Relaxed structures from a DFT study of a neutral P atom on Ge's site in clean Ge(001)-2×1

They can include metastable forms and reference structures, such as a clean host or a free molecule. Learned potentials proposed many of the starting structures, and made any amorphous part.

A slab (Ge111H16P), relaxed in r2SCAN+rVV10 with the first 32 atoms held:
128
Lattice="11.3144 0 0 0 11.3144 0 0 0 32.5" pbc="T T F"
H 3.415 0.586 6
H 9.072 0.586 6
H 5.071 2.242 6
H 10.728 2.242 6
H 0.586 3.415 6
H 6.244 3.415 6
H 2.242 5.071 6
H 7.899 5.071 6
H 3.415 6.244 6
H 9.072 6.244 6
H 5.071 7.899 6
H 10.728 7.899 6
H 0.586 9.072 6
H 6.244 9.072 6
H 2.242 10.728 6
H 7.899 10.728 6
Ge 4.243 1.414 7
Ge 9.9 1.414 7
Ge 1.414 4.243 7
Ge 7.072 4.243 7
Ge 4.243 7.072 7
Ge 9.9 7.072 7
Ge 1.414 9.9 7
Ge 7.072 9.9 7
Ge 0 0 8.414
Ge 5.657 0 8.414
Ge 2.829 2.829 8.414
Ge 8.486 2.829 8.414
Ge 0 5.657 8.414
Ge 5.657 5.657 8.414
Ge 2.829 8.486 8.414
Ge 8.486 8.486 8.414
Ge 1.414 1.414 9.818
Ge 7.072 1.414 9.824
Ge 4.243 4.243 9.824
Ge 9.899 4.244 9.819
Ge 1.414 7.072 9.824
Ge 7.072 7.071 9.819
Ge 4.243 9.9 9.818
Ge 9.9 9.9 9.824
Ge 2.828 0 11.227
Ge 8.486 0 11.237
Ge -0.001 2.829 11.226
Ge 5.657 2.828 11.237
Ge 2.829 5.657 11.237
Ge 8.486 5.657 11.23
Ge 0 8.486 11.237
Ge 5.658 8.485 11.226
Ge 4.238 1.41 12.644
Ge 9.904 1.42 12.643
Ge 1.409 4.238 12.643
Ge 7.073 4.246 12.646
Ge 4.248 7.076 12.643
Ge 9.898 7.068 12.646
Ge 1.419 9.904 12.644
Ge 7.067 9.895 12.643
Ge 0.008 0.01 14.055
Ge 2.823 2.825 14.056
Ge 8.487 2.831 14.057
Ge 5.662 5.664 14.058
Ge 11.309 5.65 14.058
Ge 2.834 8.49 14.056
Ge 8.484 8.483 14.058
Ge 5.648 11.304 14.055
Ge 1.417 1.416 15.489
Ge 7.066 1.408 15.451
Ge 4.238 4.246 15.454
Ge 9.897 4.241 15.485
Ge 1.418 7.069 15.454
Ge 7.074 7.073 15.486
Ge 4.239 9.898 15.49
Ge 9.905 9.907 15.451
Ge 2.828 0 16.913
Ge 8.485 0 16.859
Ge 5.647 2.822 16.851
Ge 11.313 2.831 16.906
Ge 2.828 5.658 16.871
Ge 8.486 5.657 16.907
Ge 0.01 8.493 16.852
Ge 5.658 8.484 16.906
Ge 4.258 1.434 18.305
Ge 9.885 1.397 18.296
Ge 7.045 4.217 18.283
Ge 1.423 4.261 18.306
Ge 4.234 7.054 18.306
Ge 9.926 7.097 18.283
Ge 1.399 9.881 18.305
Ge 7.086 9.918 18.296
Ge 5.699 0.037 19.714
Ge 2.832 2.844 19.718
Ge 8.446 2.8 19.699
Ge 5.619 5.595 19.716
Ge 0.038 5.72 19.716
Ge 2.825 8.471 19.718
Ge 8.525 8.515 19.699
Ge 11.273 11.278 19.714
Ge 9.89 4.258 21.02
Ge 7.081 7.056 21.02
Ge 1.382 1.404 21.056
Ge 4.275 9.912 21.057
Ge 7.086 1.418 21.213
Ge 4.213 4.226 21.216
Ge 1.444 7.089 21.216
Ge 9.886 9.896 21.213
P 8.486 5.658 22.303
Ge 2.828 0.001 22.441
Ge 11.291 2.853 22.457
Ge 5.68 8.461 22.457
Ge 5.663 2.834 22.638
Ge 11.309 8.481 22.638
Ge 8.486 0 22.676
Ge 2.829 5.657 22.676
Ge 7.127 4.431 23.875
Ge 9.845 6.884 23.875
Ge 4.279 1.288 24.026
Ge 10.051 1.353 24.042
Ge 1.28 4.277 24.02
Ge 4.378 7.037 24.02
Ge 1.378 10.026 24.025
Ge 6.922 9.961 24.042
Ge 9.256 3.531 24.692
Ge 7.716 7.783 24.693
Ge 2.134 2.137 24.763
Ge 3.524 9.177 24.761
Ge 10.833 5.263 25.544
Ge 6.139 6.05 25.544
Ge 0.471 0.446 25.623
Ge 5.186 10.868 25.622

A slab (Ge111H16P), relaxed in r2SCAN+rVV10 with the first 32 atoms held:
128
Lattice="11.3144 0 0 0 11.3144 0 0 0 32.5" pbc="T T F"
H 3.415 0.586 6
H 9.072 0.586 6
H 5.071 2.242 6
H 10.728 2.242 6
H 0.586 3.415 6
H 6.244 3.415 6
H 2.242 5.071 6
H 7.899 5.071 6
H 3.415 6.244 6
H 9.072 6.244 6
H 5.071 7.899 6
H 10.728 7.899 6
H 0.586 9.072 6
H 6.244 9.072 6
H 2.242 10.728 6
H 7.899 10.728 6
Ge 4.243 1.414 7
Ge 9.9 1.414 7
Ge 1.414 4.243 7
Ge 7.072 4.243 7
Ge 4.243 7.072 7
Ge 9.9 7.072 7
Ge 1.414 9.9 7
Ge 7.072 9.9 7
Ge 0 0 8.414
Ge 5.657 0 8.414
Ge 2.829 2.829 8.414
Ge 8.486 2.829 8.414
Ge 0 5.657 8.414
Ge 5.657 5.657 8.414
Ge 2.829 8.486 8.414
Ge 8.486 8.486 8.414
Ge 1.415 1.414 9.817
Ge 7.072 1.414 9.824
Ge 4.243 4.243 9.828
Ge 9.9 4.243 9.816
Ge 1.414 7.072 9.824
Ge 7.071 7.071 9.817
Ge 4.243 9.9 9.817
Ge 9.901 9.9 9.826
Ge 2.829 0 11.224
Ge 8.486 0 11.239
Ge 0.001 2.829 11.224
Ge 5.66 2.826 11.241
Ge 2.826 5.659 11.241
Ge 8.486 5.657 11.223
Ge 0.001 8.485 11.239
Ge 5.657 8.486 11.224
Ge 4.239 1.404 12.646
Ge 9.908 1.421 12.643
Ge 1.405 4.238 12.646
Ge 7.082 4.247 12.645
Ge 4.248 7.081 12.645
Ge 9.894 7.065 12.643
Ge 1.421 9.907 12.644
Ge 7.066 9.893 12.643
Ge 0.007 0.006 14.055
Ge 2.819 2.818 14.053
Ge 8.503 2.839 14.06
Ge 5.664 5.663 14.051
Ge 11.303 5.651 14.061
Ge 2.84 8.502 14.061
Ge 8.476 8.476 14.055
Ge 5.652 11.302 14.06
Ge 7.08 1.412 15.44
Ge 4.241 4.24 15.439
Ge 1.413 7.079 15.441
Ge 9.899 9.898 15.443
Ge 1.414 1.413 15.489
Ge 9.903 4.246 15.51
Ge 7.068 7.066 15.489
Ge 4.247 9.902 15.51
Ge 5.661 2.827 16.836
Ge 2.828 5.66 16.836
Ge 11.313 8.488 16.848
Ge 8.488 11.312 16.847
Ge 2.825 0.012 16.926
Ge 0.013 2.823 16.926
Ge 8.474 5.662 16.927
Ge 5.664 8.472 16.927
Ge 4.291 1.446 18.301
Ge 9.879 1.388 18.294
Ge 7.042 4.196 18.304
Ge 1.447 4.29 18.301
Ge 4.197 7.04 18.304
Ge 9.92 7.1 18.295
Ge 1.389 9.878 18.294
Ge 7.101 9.919 18.294
Ge 5.684 0.012 19.705
Ge 8.451 2.78 19.715
Ge 2.889 2.888 19.722
Ge 5.621 5.62 19.722
Ge 0.013 5.682 19.706
Ge 2.781 8.45 19.715
Ge 8.524 8.523 19.714
Ge 11.299 11.298 19.702
Ge 1.431 1.432 21.044
Ge 9.889 4.232 21.03
Ge 4.232 9.89 21.03
Ge 7.077 7.078 21.054
Ge 7.049 1.402 21.205
P 4.257 4.257 21.199
Ge 1.402 7.049 21.205
Ge 9.919 9.918 21.224
Ge 11.304 2.822 22.408
Ge 8.501 5.663 22.415
Ge 5.661 8.501 22.415
Ge 2.822 11.305 22.407
Ge 8.481 0.007 22.683
Ge 5.634 2.846 22.653
Ge 2.846 5.634 22.653
Ge 0.007 8.48 22.683
Ge 4.06 1.449 23.983
Ge 9.877 1.561 24.002
Ge 1.45 4.059 23.984
Ge 7.212 4.24 23.983
Ge 9.754 7.104 24.009
Ge 4.241 7.212 23.983
Ge 7.104 9.754 24.009
Ge 1.561 9.877 24
Ge 0.698 0.698 24.748
Ge 10.633 4.966 24.717
Ge 4.967 10.633 24.717
Ge 6.366 6.365 24.755
Ge 2.374 2.373 25.615
Ge 8.944 3.286 25.582
Ge 8.039 8.038 25.615
Ge 3.287 8.944 25.581

A slab (Ge111H16P), relaxed in r2SCAN+rVV10 with the first 32 atoms held:
128
Lattice="11.3144 0 0 0 11.3144 0 0 0 32.5" pbc="T T F"
H 3.415 0.586 6
H 9.072 0.586 6
H 5.071 2.242 6
H 10.728 2.242 6
H 0.586 3.415 6
H 6.244 3.415 6
H 2.242 5.071 6
H 7.899 5.071 6
H 3.415 6.244 6
H 9.072 6.244 6
H 5.071 7.899 6
H 10.728 7.899 6
H 0.586 9.072 6
H 6.244 9.072 6
H 2.242 10.728 6
H 7.899 10.728 6
Ge 4.243 1.414 7
Ge 9.9 1.414 7
Ge 1.414 4.243 7
Ge 7.072 4.243 7
Ge 4.243 7.072 7
Ge 9.9 7.072 7
Ge 1.414 9.9 7
Ge 7.072 9.9 7
Ge 0 0 8.414
Ge 5.657 0 8.414
Ge 2.829 2.829 8.414
Ge 8.486 2.829 8.414
Ge 0 5.657 8.414
Ge 5.657 5.657 8.414
Ge 2.829 8.486 8.414
Ge 8.486 8.486 8.414
Ge 1.414 1.414 9.817
Ge 7.072 1.414 9.824
Ge 4.243 4.243 9.828
Ge 9.9 4.243 9.816
Ge 1.414 7.072 9.824
Ge 7.071 7.071 9.817
Ge 4.243 9.9 9.817
Ge 9.9 9.9 9.826
Ge 2.829 0 11.224
Ge 8.485 0 11.239
Ge 0 2.829 11.223
Ge 5.66 2.826 11.241
Ge 2.826 5.66 11.241
Ge 8.486 5.657 11.223
Ge 0 8.485 11.239
Ge 5.657 8.486 11.223
Ge 4.238 1.405 12.645
Ge 9.907 1.421 12.643
Ge 1.405 4.238 12.645
Ge 7.081 4.247 12.645
Ge 4.247 7.082 12.645
Ge 9.893 7.065 12.643
Ge 1.421 9.907 12.643
Ge 7.065 9.893 12.643
Ge 0.01 0.011 14.055
Ge 2.823 2.823 14.051
Ge 8.498 2.834 14.061
Ge 11.298 5.647 14.06
Ge 5.667 5.667 14.051
Ge 2.834 8.498 14.061
Ge 8.48 8.48 14.055
Ge 5.647 11.298 14.06
Ge 7.073 1.407 15.441
Ge 4.245 4.245 15.438
Ge 1.406 7.074 15.441
Ge 9.903 9.903 15.442
Ge 1.419 1.419 15.489
Ge 9.898 4.24 15.51
Ge 7.072 7.072 15.488
Ge 4.24 9.898 15.51
Ge 5.657 2.826 16.835
Ge 2.826 5.658 16.835
Ge 11.312 8.489 16.847
Ge 8.488 11.312 16.847
Ge 2.823 0.014 16.927
Ge 0.014 2.823 16.927
Ge 8.473 5.662 16.925
Ge 5.662 8.473 16.925
Ge 4.29 1.446 18.304
Ge 9.881 1.385 18.294
Ge 7.04 4.195 18.3
Ge 1.446 4.289 18.304
Ge 4.196 7.039 18.3
Ge 9.921 7.098 18.293
Ge 1.385 9.881 18.294
Ge 7.098 9.921 18.293
Ge 5.706 0.036 19.712
Ge 8.473 2.803 19.704
Ge 2.866 2.866 19.723
Ge 5.597 5.597 19.721
Ge 0.036 5.705 19.712
Ge 2.803 8.472 19.704
Ge 8.5 8.5 19.703
Ge 11.276 11.276 19.714
Ge 9.91 4.255 21.027
Ge 7.051 7.053 21.047
Ge 4.253 9.912 21.026
Ge 1.407 1.408 21.054
Ge 7.084 1.435 21.203
P 4.231 4.23 21.201
Ge 1.436 7.083 21.203
Ge 9.881 9.881 21.224
Ge 11.297 2.825 22.413
Ge 8.495 5.661 22.408
Ge 5.659 8.498 22.408
Ge 2.822 11.298 22.413
Ge 8.477 0.004 22.682
Ge 5.639 2.848 22.653
Ge 2.848 5.639 22.652
Ge 0.004 8.477 22.682
Ge 4.244 1.271 23.983
Ge 10.045 1.382 24.007
Ge 1.272 4.242 23.983
Ge 7.037 4.421 23.983
Ge 9.924 6.922 24.003
Ge 4.423 7.035 23.983
Ge 6.924 9.922 24.002
Ge 1.383 10.044 24.007
Ge 9.167 3.517 24.72
Ge 7.786 7.784 24.743
Ge 3.519 9.165 24.72
Ge 2.118 2.116 24.753
Ge 0.446 0.445 25.614
Ge 10.856 5.197 25.585
Ge 6.112 6.111 25.612
Ge 5.198 10.854 25.585

A slab (Ge111H16P), relaxed in r2SCAN+rVV10 with the first 32 atoms held:
128
Lattice="11.3144 0 0 0 11.3144 0 0 0 32.5" pbc="T T F"
H 3.415 0.586 6
H 9.072 0.586 6
H 5.071 2.242 6
H 10.728 2.242 6
H 0.586 3.415 6
H 6.244 3.415 6
H 2.242 5.071 6
H 7.899 5.071 6
H 3.415 6.244 6
H 9.072 6.244 6
H 5.071 7.899 6
H 10.728 7.899 6
H 0.586 9.072 6
H 6.244 9.072 6
H 2.242 10.728 6
H 7.899 10.728 6
Ge 4.243 1.414 7
Ge 9.9 1.414 7
Ge 1.414 4.243 7
Ge 7.072 4.243 7
Ge 4.243 7.072 7
Ge 9.9 7.072 7
Ge 1.414 9.9 7
Ge 7.072 9.9 7
Ge 0 0 8.414
Ge 5.657 0 8.414
Ge 2.829 2.829 8.414
Ge 8.486 2.829 8.414
Ge 0 5.657 8.414
Ge 5.657 5.657 8.414
Ge 2.829 8.486 8.414
Ge 8.486 8.486 8.414
Ge 1.415 1.414 9.818
Ge 7.072 1.414 9.823
Ge 4.243 4.243 9.823
Ge 9.901 4.242 9.818
Ge 1.414 7.071 9.823
Ge 7.071 7.071 9.821
Ge 4.242 9.9 9.818
Ge 9.9 9.9 9.823
Ge 2.829 0 11.227
Ge 8.486 0 11.236
Ge 0.001 2.828 11.226
Ge 5.658 2.829 11.236
Ge 2.829 5.657 11.236
Ge 8.488 5.655 11.228
Ge 0 8.485 11.236
Ge 5.655 8.488 11.228
Ge 4.24 1.411 12.643
Ge 9.905 1.417 12.643
Ge 1.412 4.239 12.643
Ge 7.078 4.243 12.645
Ge 4.244 7.077 12.645
Ge 9.9 7.065 12.645
Ge 1.418 9.905 12.643
Ge 7.066 9.899 12.645
Ge 0.004 0.004 14.056
Ge 5.654 0.003 14.059
Ge 2.82 2.819 14.056
Ge 8.496 2.831 14.058
Ge 0.003 5.654 14.06
Ge 5.662 5.662 14.051
Ge 2.831 8.495 14.059
Ge 8.477 8.477 14.052
Ge 4.243 4.242 15.445
Ge 9.896 9.895 15.447
Ge 1.412 1.411 15.488
Ge 7.077 1.416 15.464
Ge 9.909 4.241 15.483
Ge 1.417 7.077 15.464
Ge 7.069 7.068 15.484
Ge 4.241 9.908 15.483
Ge 2.827 0.001 16.911
Ge 0.001 2.827 16.91
Ge 5.657 2.84 16.859
Ge 2.841 5.656 16.859
Ge 8.49 5.654 16.898
Ge 5.655 8.489 16.898
Ge 11.303 8.491 16.865
Ge 8.491 11.302 16.865
Ge 4.265 1.44 18.289
Ge 9.881 1.39 18.297
Ge 7.074 4.224 18.3
Ge 1.441 4.265 18.289
Ge 4.225 7.073 18.3
Ge 9.915 7.072 18.303
Ge 1.391 9.88 18.297
Ge 7.073 9.914 18.303
Ge 5.673 0.029 19.708
Ge 8.444 2.774 19.717
Ge 2.886 2.886 19.698
Ge 0.03 5.673 19.708
Ge 5.655 5.655 19.71
Ge 2.775 8.443 19.718
Ge 8.508 8.508 19.725
Ge 11.292 11.293 19.708
Ge 1.439 1.441 21.027
Ge 9.884 4.233 21.019
P 7.075 7.077 21.002
Ge 4.231 9.886 21.02
Ge 7.053 1.394 21.226
Ge 4.268 4.268 21.231
Ge 1.395 7.052 21.226
Ge 9.913 9.913 21.238
Ge 2.833 0.002 22.421
Ge -0.001 2.834 22.422
Ge 8.464 5.692 22.371
Ge 5.691 8.466 22.373
Ge 8.488 0.002 22.678
Ge 5.643 2.818 22.672
Ge 2.819 5.643 22.672
Ge 0.002 8.487 22.677
Ge 4.085 1.445 24.02
Ge 9.885 1.556 24.003
Ge 1.448 4.084 24.021
Ge 7.187 4.25 23.957
Ge 9.73 7.113 23.976
Ge 4.252 7.186 23.957
Ge 7.117 9.729 23.979
Ge 1.556 9.884 24.002
Ge 10.607 4.961 24.681
Ge 4.964 10.605 24.681
Ge 0.699 0.698 24.77
Ge 6.369 6.367 24.773
Ge 8.927 3.323 25.518
Ge 3.325 8.927 25.516
Ge 2.375 2.373 25.634
Ge 8.051 8.047 25.624

A slab (Ge111H16P), relaxed in r2SCAN+rVV10 with the first 32 atoms held:
128
Lattice="11.3144 0 0 0 11.3144 0 0 0 32.5" pbc="T T F"
H 3.415 0.586 6
H 9.072 0.586 6
H 5.071 2.242 6
H 10.728 2.242 6
H 0.586 3.415 6
H 6.244 3.415 6
H 2.242 5.071 6
H 7.899 5.071 6
H 3.415 6.244 6
H 9.072 6.244 6
H 5.071 7.899 6
H 10.728 7.899 6
H 0.586 9.072 6
H 6.244 9.072 6
H 2.242 10.728 6
H 7.899 10.728 6
Ge 4.243 1.414 7
Ge 9.9 1.414 7
Ge 1.414 4.243 7
Ge 7.072 4.243 7
Ge 4.243 7.072 7
Ge 9.9 7.072 7
Ge 1.414 9.9 7
Ge 7.072 9.9 7
Ge 0 0 8.414
Ge 5.657 0 8.414
Ge 2.829 2.829 8.414
Ge 8.486 2.829 8.414
Ge 0 5.657 8.414
Ge 5.657 5.657 8.414
Ge 2.829 8.486 8.414
Ge 8.486 8.486 8.414
Ge 1.414 1.414 9.819
Ge 7.072 1.414 9.823
Ge 4.243 4.243 9.823
Ge 9.901 4.242 9.818
Ge 1.415 7.071 9.823
Ge 7.071 7.071 9.821
Ge 4.243 9.901 9.818
Ge 9.9 9.9 9.823
Ge 2.829 0 11.227
Ge 8.486 0 11.236
Ge 0 2.828 11.227
Ge 5.658 2.829 11.236
Ge 2.829 5.657 11.236
Ge 8.488 5.655 11.228
Ge 0 8.485 11.236
Ge 5.655 8.488 11.228
Ge 4.239 1.411 12.643
Ge 9.904 1.417 12.643
Ge 1.412 4.238 12.643
Ge 7.078 4.244 12.645
Ge 4.244 7.077 12.645
Ge 9.9 7.065 12.645
Ge 1.418 9.904 12.643
Ge 7.066 9.899 12.645
Ge 0.01 0.009 14.055
Ge 2.826 2.825 14.056
Ge 8.489 2.826 14.06
Ge 11.313 5.648 14.059
Ge 5.667 5.666 14.052
Ge 2.827 8.488 14.06
Ge 8.482 8.482 14.051
Ge 5.648 11.312 14.059
Ge 4.249 4.248 15.447
Ge 9.901 9.901 15.444
Ge 1.418 1.417 15.488
Ge 7.067 1.412 15.465
Ge 9.903 4.234 15.483
Ge 1.413 7.066 15.465
Ge 7.076 7.074 15.483
Ge 4.235 9.902 15.483
Ge 2.828 0.002 16.911
Ge 0.003 2.827 16.91
Ge 5.652 2.841 16.866
Ge 2.842 5.652 16.866
Ge 8.49 5.653 16.897
Ge 5.654 8.488 16.897
Ge 11.303 8.488 16.859
Ge 8.488 11.302 16.859
Ge 4.262 1.438 18.297
Ge 9.879 1.387 18.289
Ge 7.071 4.229 18.303
Ge 1.44 4.261 18.297
Ge 4.23 7.07 18.303
Ge 9.919 7.069 18.299
Ge 1.389 9.878 18.29
Ge 7.07 9.918 18.3
Ge 5.7 0.054 19.716
Ge 2.85 2.849 19.71
Ge 8.47 2.798 19.707
Ge 5.636 5.635 19.727
Ge 0.055 5.699 19.716
Ge 2.799 8.469 19.707
Ge 8.488 8.487 19.71
Ge 11.258 11.257 19.701
Ge 1.387 1.389 21.032
Ge 9.91 4.26 21.017
P 7.067 7.069 21.003
Ge 4.258 9.911 21.017
Ge 7.09 1.434 21.224
Ge 4.23 4.23 21.239
Ge 1.434 7.09 21.225
Ge 9.875 9.874 21.231
Ge 11.305 2.832 22.423
Ge 8.451 5.678 22.37
Ge 5.676 8.453 22.372
Ge 2.829 11.307 22.423
Ge 8.498 0.009 22.672
Ge 5.656 2.826 22.676
Ge 2.826 5.656 22.677
Ge 0.01 8.498 22.672
Ge 4.262 1.271 24.003
Ge 10.056 1.38 24.021
Ge 1.273 4.26 24.003
Ge 7.03 4.412 23.975
Ge 4.413 7.028 23.977
Ge 9.893 6.954 23.959
Ge 6.955 9.89 23.958
Ge 1.382 10.055 24.021
Ge 9.181 3.534 24.686
Ge 3.537 9.179 24.686
Ge 2.132 2.129 24.765
Ge 7.775 7.773 24.771
Ge 10.82 5.215 25.521
Ge 5.217 10.818 25.521
Ge 0.457 0.456 25.631
Ge 6.095 6.092 25.621

A slab (Ge111H16P), relaxed in r2SCAN+rVV10 with the first 32 atoms held:
128
Lattice="11.3144 0 0 0 11.3144 0 0 0 32.5" pbc="T T F"
H 3.415 0.586 6
H 9.072 0.586 6
H 5.071 2.242 6
H 10.728 2.242 6
H 0.586 3.415 6
H 6.244 3.415 6
H 2.242 5.071 6
H 7.899 5.071 6
H 3.415 6.244 6
H 9.072 6.244 6
H 5.071 7.899 6
H 10.728 7.899 6
H 0.586 9.072 6
H 6.244 9.072 6
H 2.242 10.728 6
H 7.899 10.728 6
Ge 4.243 1.414 7
Ge 9.9 1.414 7
Ge 1.414 4.243 7
Ge 7.072 4.243 7
Ge 4.243 7.072 7
Ge 9.9 7.072 7
Ge 1.414 9.9 7
Ge 7.072 9.9 7
Ge 0 0 8.414
Ge 5.657 0 8.414
Ge 2.829 2.829 8.414
Ge 8.486 2.829 8.414
Ge 0 5.657 8.414
Ge 5.657 5.657 8.414
Ge 2.829 8.486 8.414
Ge 8.486 8.486 8.414
Ge 1.416 1.414 9.817
Ge 7.073 1.411 9.825
Ge 4.24 4.244 9.825
Ge 9.904 4.241 9.819
Ge 1.413 7.071 9.824
Ge 7.07 7.075 9.818
Ge 4.243 9.901 9.817
Ge 9.9 9.899 9.824
Ge 2.829 0 11.224
Ge 0.007 2.828 11.229
Ge 5.657 2.828 11.233
Ge 2.822 5.656 11.242
Ge 8.486 5.658 11.22
Ge 0 8.485 11.237
Ge 5.658 8.492 11.229
Ge 8.486 11.308 11.241
Ge 4.24 1.411 12.641
Ge 9.911 1.414 12.638
Ge 7.077 4.248 12.636
Ge 4.244 7.081 12.638
Ge 9.893 7.064 12.64
Ge 1.42 9.905 12.64
Ge 1.411 4.236 12.662
Ge 7.066 9.896 12.661
Ge 8.498 2.837 14.041
Ge 5.66 5.663 14.042
Ge 0.008 0.002 14.054
Ge 5.648 0.009 14.068
Ge 2.834 2.813 14.069
Ge 11.297 5.657 14.066
Ge 2.837 8.498 14.053
Ge 8.481 8.464 14.066
Ge 1.414 7.077 15.442
Ge 9.901 9.894 15.445
Ge 1.415 1.407 15.49
Ge 7.097 1.426 15.453
Ge 9.896 4.222 15.497
Ge 4.251 4.26 15.456
Ge 7.045 7.062 15.496
Ge 4.243 9.906 15.489
Ge 2.818 5.659 16.848
Ge 11.306 8.475 16.845
Ge 8.488 11.305 16.849
Ge 2.835 0.005 16.912
Ge 0.01 2.825 16.914
Ge 5.676 2.843 16.87
Ge 8.469 5.64 16.924
Ge 5.654 8.495 16.914
Ge 4.271 1.442 18.32
Ge 9.87 1.398 18.279
P 7.052 4.218 18.284
Ge 1.439 4.266 18.299
Ge 4.224 7.041 18.277
Ge 9.917 7.088 18.319
Ge 1.389 9.871 18.295
Ge 7.096 9.923 18.299
Ge 5.673 0.009 19.715
Ge 8.423 2.804 19.699
Ge 2.867 2.874 19.717
Ge 5.662 5.618 19.686
Ge 0.029 5.679 19.714
Ge 2.787 8.43 19.717
Ge 8.537 8.543 19.717
Ge 11.288 11.298 19.709
Ge 1.424 1.423 21.027
Ge 9.873 4.253 21.025
Ge 7.108 7.072 21.015
Ge 4.219 9.882 21.034
Ge 7.026 1.405 21.219
Ge 4.277 4.239 21.214
Ge 1.398 7.056 21.228
Ge 9.926 9.923 21.227
Ge 2.821 0 22.415
Ge 11.289 2.811 22.389
Ge 8.484 5.662 22.429
Ge 5.645 8.459 22.387
Ge 8.488 0.01 22.66
Ge 5.654 2.828 22.697
Ge 2.842 5.658 22.66
Ge 0.003 8.488 22.682
Ge 4.084 1.432 24.007
Ge 9.872 1.562 24.001
Ge 1.433 4.082 23.961
Ge 7.223 4.222 24.014
Ge 9.754 7.102 24.008
Ge 4.225 7.211 23.998
Ge 7.089 9.741 23.961
Ge 1.563 9.877 24.007
Ge 0.695 0.698 24.738
Ge 10.623 4.96 24.72
Ge 4.955 10.604 24.719
Ge 6.361 6.36 24.752
Ge 2.359 2.383 25.584
Ge 8.955 3.289 25.599
Ge 8.031 8.051 25.594
Ge 3.291 8.936 25.589

A slab (Ge111H16P), relaxed in r2SCAN+rVV10 with the first 32 atoms held:
128
Lattice="11.3144 0 0 0 11.3144 0 0 0 32.5" pbc="T T F"
H 3.415 0.586 6
H 9.072 0.586 6
H 5.071 2.242 6
H 10.728 2.242 6
H 0.586 3.415 6
H 6.244 3.415 6
H 2.242 5.071 6
H 7.899 5.071 6
H 3.415 6.244 6
H 9.072 6.244 6
H 5.071 7.899 6
H 10.728 7.899 6
H 0.586 9.072 6
H 6.244 9.072 6
H 2.242 10.728 6
H 7.899 10.728 6
Ge 4.243 1.414 7
Ge 9.9 1.414 7
Ge 1.414 4.243 7
Ge 7.072 4.243 7
Ge 4.243 7.072 7
Ge 9.9 7.072 7
Ge 1.414 9.9 7
Ge 7.072 9.9 7
Ge 0 0 8.414
Ge 5.657 0 8.414
Ge 2.829 2.829 8.414
Ge 8.486 2.829 8.414
Ge 0 5.657 8.414
Ge 5.657 5.657 8.414
Ge 2.829 8.486 8.414
Ge 8.486 8.486 8.414
Ge 1.416 1.414 9.817
Ge 7.073 1.411 9.825
Ge 4.24 4.244 9.825
Ge 9.904 4.242 9.818
Ge 1.413 7.071 9.824
Ge 7.07 7.075 9.819
Ge 4.243 9.901 9.817
Ge 9.9 9.899 9.824
Ge 2.829 0 11.224
Ge 0.007 2.829 11.229
Ge 5.657 2.828 11.233
Ge 2.823 5.656 11.241
Ge 8.486 5.657 11.22
Ge 0 8.485 11.237
Ge 5.658 8.493 11.229
Ge 8.486 11.308 11.241
Ge 4.24 1.411 12.641
Ge 9.911 1.414 12.638
Ge 7.077 4.248 12.636
Ge 4.243 7.081 12.638
Ge 9.894 7.064 12.64
Ge 1.42 9.905 12.64
Ge 1.41 4.236 12.661
Ge 7.066 9.896 12.661
Ge 8.492 2.831 14.041
Ge 5.666 5.669 14.041
Ge 0.013 0.008 14.053
Ge 5.642 0.004 14.068
Ge 2.838 2.819 14.069
Ge 11.292 5.651 14.067
Ge 2.831 8.492 14.053
Ge 8.486 8.468 14.066
Ge 1.408 7.071 15.444
Ge 9.907 9.9 15.443
Ge 1.421 1.413 15.49
Ge 7.089 1.421 15.455
Ge 9.891 4.215 15.497
Ge 4.256 4.268 15.454
Ge 7.052 7.067 15.497
Ge 4.237 9.899 15.489
Ge 2.819 5.659 16.85
Ge 11.305 8.476 16.846
Ge 8.488 11.304 16.847
Ge 2.835 0.004 16.912
Ge 0.01 2.825 16.915
Ge 5.673 2.846 16.87
Ge 8.47 5.639 16.924
Ge 5.655 8.495 16.914
Ge 4.273 1.441 18.32
Ge 9.87 1.394 18.277
P 7.049 4.221 18.284
Ge 1.438 4.266 18.299
Ge 4.227 7.04 18.279
Ge 9.918 7.087 18.319
Ge 1.388 9.873 18.295
Ge 7.095 9.924 18.299
Ge 5.702 0.037 19.719
Ge 2.839 2.843 19.713
Ge 8.448 2.831 19.687
Ge 5.634 5.592 19.697
Ge 0.058 5.707 19.719
Ge 2.813 8.459 19.711
Ge 8.508 8.514 19.713
Ge 11.259 11.27 19.716
Ge 1.395 1.392 21.031
Ge 9.899 4.281 21.018
Ge 7.079 7.047 21.022
Ge 4.25 9.911 21.031
Ge 7.068 1.448 21.215
Ge 4.234 4.196 21.218
Ge 1.437 7.097 21.228
Ge 9.885 9.883 21.227
Ge 11.288 2.817 22.385
Ge 8.486 5.659 22.429
Ge 5.641 8.461 22.391
Ge 2.823 11.31 22.416
Ge 8.488 0.013 22.66
Ge 5.658 2.827 22.697
Ge 2.84 5.658 22.659
Ge 0.002 8.488 22.683
Ge 4.262 1.256 24.007
Ge 10.043 1.395 23.999
Ge 1.258 4.256 23.958
Ge 7.052 4.395 24.015
Ge 9.931 6.924 24.008
Ge 4.393 7.04 24.002
Ge 6.914 9.916 23.962
Ge 1.391 10.049 24.009
Ge 2.121 2.123 24.723
Ge 9.192 3.532 24.747
Ge 7.791 7.793 24.727
Ge 3.528 9.178 24.733
Ge 0.45 0.461 25.595
Ge 10.883 5.2 25.589
Ge 6.118 6.124 25.604
Ge 5.211 10.841 25.58
